Relaxed surfaces of Fe6Zn (R-3m)

Miller indices refer to the conventional cell with roughly a = 4.1 Å, c = 17.5 Å. A slab's termination, or an adsorbate's site, needn't be the most stable one. Unless it was free, the lattice is the bulk crystal's, which may come from another functional.

A (0001) slab (24 Fe and 4 Zn atoms, net moment 63.9 μB), relaxed in r2SCAN:
28
Lattice="4.0674 0 0 0 7.0449 0 0 0 25.7678" pbc="T T F"
Zn 0 7.024 7.216
Fe 2.034 5.693 7.904
Fe 0 2.451 8.017
Fe 2.034 1.084 8.702
Fe 0 4.772 8.831
Fe 2.034 3.498 9.418
Fe 0 0.03 9.621
Fe 0 2.364 10.366
Fe 2.034 5.858 10.395
Fe 2.034 1.178 11.227
Fe 0 4.7 11.269
Fe 0 0.002 12.035
Fe 2.034 3.522 11.973
Zn 0 2.362 12.866
Zn 2.034 5.857 12.902
Fe 2.034 1.172 13.733
Fe 0 4.697 13.795
Fe 2.034 3.519 14.499
Fe 0 7.041 14.541
Fe 0 2.361 15.373
Fe 2.034 5.855 15.402
Fe 2.034 1.144 16.146
Fe 0 4.721 16.35
Fe 2.034 3.447 16.937
Fe 0 0.09 17.066
Fe 2.034 5.768 17.75
Fe 0 2.526 17.864
Zn 2.034 1.195 18.552

A (0001) slab (12 Fe and 2 Zn atoms, net moment 32.1 μB), relaxed in r2SCAN with the first 6 atoms held:
14
Lattice="4.0674 0 0 -2.0337 3.5224 0 0 0 24.8931" pbc="T T F"
Fe 0 2.348 10.385
Fe 2.034 1.174 11.234
Fe 0 0 12.009
Zn 0 2.348 12.884
Fe 2.034 1.174 13.759
Fe 0 0 14.533
Zn 0 0 7.138
Fe 0 2.348 7.997
Fe 2.034 1.174 8.698
Fe 0 0 9.552
Fe 0 2.348 15.394
Fe 2.034 1.174 16.302
Fe 0 0 16.948
Fe 0 2.348 17.722

A (01-15) slab (30 Fe and 5 Zn atoms, net moment 80.3 μB), relaxed in r2SCAN:
35
Lattice="4.0674 0 0 2.0337 8.2624 0 0 0 26.1162" pbc="T T F"
Fe 2.034 0.711 7.137
Fe 4.067 2.529 7.501
Fe 2.034 4.545 7.816
Zn 4.067 6.522 8.015
Fe 4.067 0.23 8.431
Fe 2.034 2.283 8.804
Fe 4.067 4.293 9.123
Fe 2.034 6.276 9.526
Fe 2.034 0.004 9.852
Fe 4.067 2.025 10.235
Zn 2.034 4.007 10.6
Fe 4.067 6.015 10.936
Fe 2.034 8.004 11.265
Fe 2.034 1.714 11.602
Fe 4.067 3.798 12.034
Fe 2.034 5.773 12.359
Fe 4.067 7.781 12.71
Zn 4.067 1.508 13.058
Fe 2.034 3.497 13.406
Fe 4.067 5.505 13.757
Fe 2.034 7.48 14.083
Fe 2.034 1.302 14.514
Fe 4.067 3.274 14.851
Fe 2.034 5.263 15.18
Zn 4.067 7.271 15.517
Fe 4.067 0.991 15.881
Fe 2.034 3.012 16.264
Fe 4.067 5.002 16.59
Fe 2.034 6.986 16.994
Fe 2.034 0.733 17.312
Fe 4.067 2.786 17.685
Zn 2.034 4.756 18.101
Fe 4.067 6.733 18.3
Fe 4.067 0.487 18.615
Fe 2.034 2.305 18.979

A (10-17) slab (36 Fe and 6 Zn atoms, net moment 95.5 μB), relaxed in r2SCAN:
42
Lattice="4.0674 0 0 -2.0337 10.0675 0 0 0 24.3831" pbc="T T F"
Zn 2.034 5.752 7.043
Fe 2.034 0.014 7.119
Fe 2.034 2.865 7.146
Fe 0 7.218 7.126
Fe 2.034 8.633 7.149
Fe 0 1.492 7.156
Fe 0 4.264 7.183
Fe 0 0.029 9.076
Fe 0 2.897 9.148
Fe 2.034 4.321 9.146
Fe 0 5.773 9.115
Fe 2.034 7.195 9.144
Fe 2.034 1.436 9.151
Zn 0 8.66 9.191
Zn 0 1.432 11.166
Fe 2.034 2.909 11.15
Fe 0 4.317 11.188
Fe 2.034 5.761 11.154
Fe 0 7.191 11.185
Fe 2.034 8.64 11.167
Fe 0 10.055 11.233
Fe 2.034 1.44 13.195
Fe 0 2.847 13.233
Zn 2.034 4.324 13.217
Fe 0 5.769 13.15
Fe 2.034 7.184 13.216
Fe 0 8.633 13.198
Fe 2.034 10.063 13.229
Fe 0 1.435 15.237
Fe 2.034 2.859 15.235
Fe 0 4.32 15.232
Zn 0 7.164 15.192
Fe 2.034 8.629 15.239
Fe 2.034 5.727 15.307
Fe 0 10.051 15.268
Fe 2.034 1.492 17.2
Fe 0 2.891 17.237
Fe 2.034 4.265 17.227
Fe 2.034 7.19 17.234
Zn 0 0.004 17.34
Fe 0 5.742 17.264
Fe 0 8.606 17.257

A (11-20) slab (36 Fe and 6 Zn atoms, net moment 95.6 μB), relaxed in r2SCAN:
42
Lattice="6.2703 0 0 -2.6384 6.5322 0 0 0 24.3084" pbc="T T F"
Zn 0 0 7.008
Fe 2.334 0.925 7.136
Fe 4.577 1.879 7.082
Fe 0.67 2.815 7.115
Fe 2.962 3.717 7.115
Fe -0.945 4.653 7.082
Fe 1.298 5.608 7.136
Fe 4.306 0.481 9.103
Fe 0.368 1.417 9.078
Fe 2.64 2.33 9.112
Fe 0.992 4.202 9.112
Fe 3.263 5.115 9.078
Fe -0.674 6.052 9.103
Zn -1.319 3.266 9.158
Zn 0 0 11.116
Fe 2.317 0.935 11.144
Fe 0.65 2.794 11.136
Fe 2.982 3.738 11.136
Fe 1.314 5.597 11.144
Fe 4.58 1.846 11.156
Fe -0.949 4.687 11.156
Fe 4.301 0.472 13.172
Fe 0.371 1.42 13.152
Fe 2.634 2.331 13.164
Zn -1.319 3.266 13.193
Fe 0.998 4.202 13.164
Fe 3.261 5.112 13.152
Fe -0.67 6.06 13.172
Zn 0 0 15.15
Fe 2.311 0.936 15.197
Fe 4.583 1.849 15.231
Fe 0.645 2.786 15.206
Fe 2.987 3.747 15.206
Fe -0.951 4.683 15.231
Fe 1.321 5.596 15.197
Fe 4.281 0.451 17.194
Fe 0.374 1.387 17.226
Fe 2.617 2.342 17.172
Fe 1.015 4.191 17.172
Fe 3.258 5.145 17.226
Fe -0.649 6.081 17.194
Zn -1.319 3.266 17.3

A (01-12) slab (24 Fe and 4 Zn atoms, net moment 64.8 μB), relaxed in r2SCAN with the first 10 atoms held:
28
Lattice="4.0674 0 0 0 6.2703 0 0 0 26.7393" pbc="T T F"
Fe 2.034 1.663 11.278
Fe 0 5.949 11.743
Fe 2.034 4.003 12.223
Fe 0 1.941 12.657
Fe 2.034 6.266 13.137
Fe 0 4.282 13.602
Zn 2.034 2.313 14.073
Fe 0 0.343 14.544
Fe 2.034 4.63 15.009
Fe 0 2.684 15.489
Fe 0 0.499 7.21
Zn 2.034 4.945 7.51
Fe 0 2.93 7.96
Fe 2.034 0.989 8.49
Fe 0 5.229 8.937
Fe 2.034 3.272 9.366
Fe 0 1.308 9.859
Fe 2.034 5.592 10.352
Zn 0 3.621 10.829
Fe 2.034 0.621 15.905
Fe 0 4.928 16.399
Fe 2.034 2.941 16.901
Zn 0 0.984 17.322
Fe 2.034 5.336 17.826
Fe 0 3.279 18.335
Fe 2.034 1.404 18.804
Fe 0 5.563 19.221
Fe 2.034 3.804 19.605

A (10-14) slab (24 Fe and 4 Zn atoms, net moment 64.2 μB), relaxed in r2SCAN:
28
Lattice="4.0674 0 0 0 7.4739 0 0 0 24.6995" pbc="T T F"
Fe 0 4.212 7.265
Fe 2.034 5.597 7.523
Fe 0 6.87 7.947
Zn 2.034 0.867 8.095
Fe 0 2.17 8.642
Fe 2.034 3.581 8.949
Fe 0 4.984 9.457
Fe 2.034 6.388 9.811
Fe 0 0.284 10.208
Fe 2.034 1.645 10.551
Zn 0 3.034 11.014
Fe 2.034 4.461 11.334
Fe 0 5.81 11.801
Fe 2.034 7.218 12.128
Fe 0 1.089 12.571
Fe 2.034 2.498 12.898
Fe 0 3.846 13.365
Zn 2.034 5.274 13.686
Fe 0 6.662 14.148
Fe 2.034 0.55 14.491
Fe 0 1.919 14.888
Fe 2.034 3.323 15.243
Fe 0 4.726 15.751
Fe 2.034 6.138 16.057
Zn 0 7.44 16.605
Fe 2.034 1.437 16.752
Fe 0 2.71 17.177
Fe 2.034 4.095 17.435

A (01-18) slab (36 Fe and 6 Zn atoms, net moment 96.8 μB), relaxed in r2SCAN with the first 16 atoms held:
42
Lattice="4.0674 0 0 0 11.0469 0 0 0 25.484" pbc="T T F"
Fe 0 0.59 10.778
Fe 2.034 4.869 10.999
Zn 0 9.18 11.27
Fe 2.034 2.443 11.541
Fe 0 6.722 11.762
Fe 2.034 -0.001 12.054
Fe 0 4.318 12.339
Fe 2.034 8.641 12.632
Fe 0 1.874 12.852
Zn 2.034 6.184 13.124
Fe 0 10.495 13.395
Fe 2.034 3.727 13.616
Fe 0 8.051 13.908
Fe 2.034 1.323 14.193
Fe 0 5.646 14.485
Fe 2.034 9.926 14.706
Fe 0 6.849 7.171
Zn 0 4.335 7.54
Fe 2.034 8.424 7.925
Fe 0 1.908 8.185
Fe 2.034 5.987 8.356
Fe 0 10.299 8.674
Fe 2.034 3.482 8.781
Fe 0 7.894 9.182
Zn 2.034 1.018 9.309
Fe 0 5.458 9.709
Fe 2.034 9.705 9.928
Fe 0 3.032 10.233
Fe 2.034 7.307 10.509
Zn 0 3.209 14.979
Fe 2.034 7.496 15.246
Fe 0 0.757 15.489
Fe 2.034 5.025 15.76
Fe 0 9.396 16.04
Fe 2.034 2.577 16.324
Fe 0 6.969 16.583
Zn 2.034 0.153 16.88
Fe 0 4.54 17.159
Fe 2.034 8.616 17.277
Fe 0 2.033 17.552
Fe 2.034 6.183 17.828
Fe 2.034 3.71 18.311

A (02-27) slab (48 Fe and 8 Zn atoms, net moment 129.6 μB), relaxed in r2SCAN:
56
Lattice="4.0674 0 0 2.0337 14.2393 0 0 0 24.2585" pbc="T T F"
Fe 2.034 1.933 7.147
Fe 4.067 4.068 7.1
Fe 2.034 6.214 7.15
Fe 2.034 10.229 7.148
Zn 4.067 12.242 7.052
Fe 4.067 0.009 7.158
Fe 4.067 8.141 7.183
Fe 2.034 0.023 8.528
Fe 4.067 2.078 8.519
Fe 4.067 6.058 8.511
Fe 2.034 8.134 8.497
Fe 4.067 10.178 8.458
Fe 2.034 12.258 8.514
Zn 2.034 4.065 8.551
Fe 2.034 2.006 9.97
Fe 4.067 4.101 10.024
Fe 2.034 6.109 9.994
Fe 4.067 8.163 9.962
Zn 2.034 10.188 9.957
Fe 4.067 12.213 9.971
Fe 2.034 14.232 9.975
Fe 2.034 0.019 11.424
Zn 4.067 2.026 11.436
Fe 2.034 4.058 11.413
Fe 4.067 6.1 11.395
Fe 2.034 8.103 11.357
Fe 4.067 10.22 11.419
Fe 2.034 12.221 11.416
Fe 2.034 6.119 12.845
Zn 4.067 8.151 12.822
Fe 2.034 10.157 12.834
Fe 4.067 12.195 12.843
Fe 2.034 14.196 12.84
Fe 2.034 2.073 12.902
Fe 4.067 4.077 12.863
Fe 4.067 6.076 14.234
Fe 4.067 2.013 14.296
Fe 2.034 4.068 14.264
Fe 2.034 8.171 14.288
Fe 4.067 10.184 14.284
Fe 2.034 12.203 14.287
Zn 4.067 14.228 14.302
Fe 4.067 4.119 15.747
Zn 2.034 6.112 15.708
Fe 4.067 8.098 15.74
Fe 2.034 10.153 15.731
Fe 4.067 12.158 15.744
Fe 2.034 2.043 15.761
Fe 2.034 14.238 15.8
Fe 4.067 2.036 17.076
Fe 2.034 3.963 17.109
Fe 2.034 8.244 17.112
Fe 4.067 10.168 17.1
Fe 4.067 14.187 17.11
Fe 4.067 6.108 17.158
Zn 2.034 12.174 17.207

A (0 1 -1 14) slab (54 Fe and 9 Zn atoms, net moment 145.9 μB), relaxed in r2SCAN with the first 28 atoms held:
63
Lattice="4.0674 0 0 0 17.4359 0 0 0 24.7327" pbc="T T F"
Fe 2.034 0.006 10.615
Fe 2.034 2.479 10.563
Zn 2.034 4.984 10.605
Fe 2.034 7.49 10.646
Fe 2.034 9.962 10.594
Fe 2.034 12.459 10.612
Fe 2.034 14.945 10.598
Fe 0 16.594 11.737
Zn 0 1.663 11.779
Fe 0 4.169 11.821
Fe 0 6.641 11.768
Fe 0 9.138 11.786
Fe 0 11.624 11.772
Fe 0 14.121 11.79
Fe 2.034 3.32 12.943
Fe 2.034 8.303 12.947
Fe 2.034 13.273 12.912
Fe 2.034 0.848 12.995
Fe 2.034 5.818 12.961
Fe 2.034 10.801 12.965
Zn 2.034 15.778 12.954
Fe 0 -0.001 14.117
Fe 0 2.497 14.135
Fe 0 4.983 14.121
Fe 0 7.48 14.139
Fe 0 9.952 14.087
Zn 0 12.458 14.128
Fe 0 14.963 14.17
Zn 0 15.095 7.122
Fe 0 0.2 7.185
Fe 0 2.677 7.158
Fe 0 5.141 7.229
Fe 2.034 1.636 8.218
Fe 2.034 4.126 8.202
Fe 2.034 6.608 8.323
Zn 2.034 11.751 8.262
Fe 2.034 14.193 8.296
Fe 2.034 16.604 8.255
Fe 2.034 9.269 8.358
Zn 0 8.207 9.303
Fe 0 10.718 9.298
Fe 0 0.835 9.426
Fe 0 5.781 9.435
Fe 0 13.264 9.379
Fe 0 15.773 9.437
Fe 0 3.335 9.453
Fe 2.034 4.202 15.312
Fe 2.034 11.663 15.308
Fe 2.034 14.108 15.277
Fe 2.034 16.605 15.311
Fe 2.034 1.712 15.399
Zn 2.034 9.238 15.429
Fe 2.034 6.73 15.451
Fe 0 0.768 16.392
Fe 0 3.18 16.396
Fe 0 8.163 16.373
Fe 0 10.84 16.409
Zn 0 5.67 16.471
Fe 0 13.318 16.518
Fe 0 15.792 16.512
Fe 2.034 12.355 17.509
Fe 2.034 17.315 17.51
Fe 2.034 14.791 17.573

A (11-23) slab (72 Fe and 12 Zn atoms, net moment 193.5 μB), relaxed in r2SCAN:
84
Lattice="7.0449 0 0 -2.3483 12.3187 0 0 0 25.6578" pbc="T T F"
Zn 0.274 0.136 7.091
Fe 2.603 11.518 7.435
Fe 3.816 5.407 7.463
Fe 1.395 4.567 7.681
Fe 0.056 10.845 7.696
Fe 5.948 3.967 7.979
Fe 4.75 10.07 7.961
Fe 3.599 3.132 8.179
Fe 2.405 9.267 8.207
Fe 0.002 8.486 8.412
Fe 1.201 2.243 8.462
Fe 5.876 1.538 8.604
Fe 4.725 7.644 8.641
Zn 3.509 0.716 8.894
Zn 2.303 6.845 8.87
Fe -0.051 6.031 9.158
Fe -1.136 12.186 9.319
Fe 4.721 5.297 9.605
Fe 3.557 11.48 9.577
Fe 2.378 4.492 9.838
Fe 1.196 10.668 9.807
Fe 0.026 3.723 10.081
Fe -1.154 9.859 10.099
Fe 3.548 9.058 10.344
Fe 4.725 2.902 10.352
Fe 2.368 2.157 10.624
Fe 1.18 8.325 10.57
Zn -0.013 1.359 10.905
Zn -1.176 7.485 10.903
Fe 4.682 0.532 11.19
Fe 3.493 6.689 11.187
Fe 1.154 5.957 11.42
Fe 0.005 12.109 11.475
Fe 5.881 5.138 11.763
Fe 4.706 11.312 11.759
Fe 3.533 4.375 12.027
Fe 2.354 10.545 11.999
Fe 1.183 3.573 12.288
Fe 0.014 9.72 12.282
Fe 5.876 2.842 12.548
Fe 4.704 8.99 12.537
Zn 2.337 8.183 12.807
Zn 3.534 2.005 12.851
Fe 1.167 1.198 13.121
Fe -0.005 7.346 13.11
Fe 5.856 0.468 13.376
Fe 4.688 6.615 13.37
Fe 2.338 5.813 13.631
Fe 1.169 11.962 13.658
Fe -0.01 5.05 13.894
Fe -1.183 11.195 13.899
Fe 4.716 4.231 14.238
Fe 3.517 10.398 14.183
Fe 2.377 3.499 14.471
Fe 1.189 9.656 14.467
Zn 0.002 2.704 14.755
Zn -1.161 8.83 14.753
Fe 3.503 8.031 15.034
Fe 4.691 1.863 15.088
Fe 2.323 1.13 15.314
Fe 1.146 7.286 15.305
Fe -0.02 0.33 15.559
Fe -1.2 6.465 15.576
Fe 3.493 5.696 15.82
Fe 2.326 11.839 15.851
Fe 1.149 4.891 16.053
Fe -0.035 11.027 16.081
Fe 4.659 10.321 16.338
Fe 5.922 4.158 16.5
Zn 3.568 3.343 16.787
Zn 2.362 9.472 16.764
Fe 1.146 2.544 17.017
Fe -0.005 8.65 17.053
Fe 5.869 1.703 17.246
Fe 4.669 7.945 17.196
Fe 3.466 0.921 17.451
Fe 2.271 7.056 17.479
Fe 1.121 0.118 17.697
Fe -0.077 6.221 17.679
Fe 4.476 5.621 17.976
Fe 3.467 11.662 17.962
Fe 2.055 4.781 18.194
Fe 0.92 10.989 18.222
Zn -1.448 10.052 18.567
